Relaxed structures: W(110) on C-ended Ti3AlC(001) (antiperovskite structure)

The metal film is strained to fit the substrate, and the learned potential PET-MAD placed it. DFT then relaxed the substrate's upper half and the film's two nearest planes, with the rest of the film rigid.

The substrate's slab alone (10 Al, 10 C and 30 Ti atoms), relaxed in r2SCAN+rVV10:
50
Lattice="4.1604 8.3208 0 -8.3208 4.1604 0 0 0 26.1238" pbc="T T F"
Ti -2.081 2.08 5.5
Ti -6.241 6.24 5.5
Ti -2.081 6.24 5.5
Ti 2.08 6.24 5.5
Ti -2.081 10.401 5.5
Al 0 0 5.611
Al -4.16 4.16 5.611
Al 0 4.16 5.611
Al -4.16 8.321 5.611
Al 0 8.321 5.611
Ti -4.16 2.08 7.549
C -2.08 2.08 7.549
Ti 0 2.08 7.549
Ti -6.241 4.16 7.549
Ti -2.08 4.16 7.549
Ti 2.08 4.16 7.549
C -6.241 6.24 7.549
Ti -4.16 6.24 7.549
C -2.08 6.24 7.549
Ti 0 6.24 7.549
C 2.08 6.24 7.549
Ti -2.08 8.321 7.549
Ti 2.08 8.321 7.549
Ti -4.16 10.401 7.549
C -2.08 10.401 7.549
Al -0.001 0 9.636
Ti -2.081 2.08 9.614
Al -4.161 4.16 9.636
Al 0 4.16 9.636
Ti -6.241 6.24 9.614
Ti -2.081 6.24 9.614
Ti 2.08 6.24 9.614
Al -4.161 8.32 9.636
Al -0.001 8.32 9.636
Ti -2.081 10.401 9.614
Ti -4.161 2.08 11.552
Ti -0.001 2.08 11.552
Ti -6.241 4.16 11.551
Ti -2.081 4.16 11.551
Ti 2.079 4.16 11.551
Ti -4.161 6.24 11.552
Ti -0.001 6.24 11.552
Ti -2.081 8.32 11.551
Ti 2.08 8.32 11.551
Ti -4.161 10.401 11.552
C -2.081 2.08 11.861
C -6.241 6.24 11.861
C -2.081 6.24 11.861
C 2.079 6.24 11.861
C -2.081 10.401 11.861

The strained film alone (48 W atoms), relaxed in r2SCAN+rVV10:
48
Lattice="4.1604 8.3208 0 -8.3208 4.1604 0 0 0 26.1238" pbc="T T F"
W -1.356 1.103 14.251
W -4.13 2.49 14.251
W 1.071 2.49 14.251
W -6.903 3.877 14.251
W -1.703 3.877 14.251
W -4.477 5.264 14.251
W 0.724 5.264 14.251
W -2.05 6.651 14.251
W 3.151 6.651 14.251
W -4.823 8.037 14.251
W 0.377 8.037 14.251
W -2.396 9.424 14.251
W 0.033 0.409 16.384
W -2.741 1.796 16.384
W -5.515 3.183 16.384
W -0.314 3.183 16.384
W -3.088 4.57 16.384
W 2.113 4.57 16.384
W -5.861 5.957 16.384
W -0.661 5.957 16.384
W -3.434 7.343 16.384
W 1.766 7.343 16.384
W -1.008 8.73 16.384
W -3.781 10.117 16.384
W -1.354 1.103 18.609
W -4.128 2.49 18.609
W 1.073 2.49 18.609
W -6.901 3.877 18.609
W -1.701 3.877 18.609
W -4.474 5.263 18.609
W 0.726 5.263 18.609
W -2.047 6.65 18.609
W 3.153 6.65 18.609
W -4.821 8.037 18.609
W 0.38 8.037 18.609
W -2.394 9.424 18.609
W 0.033 0.41 20.844
W -2.741 1.796 20.844
W -5.514 3.183 20.844
W -0.314 3.183 20.844
W -3.087 4.57 20.844
W 2.113 4.57 20.844
W -5.861 5.957 20.844
W -0.66 5.957 20.844
W -3.434 7.344 20.844
W 1.766 7.344 20.844
W -1.007 8.73 20.844
W -3.781 10.117 20.844
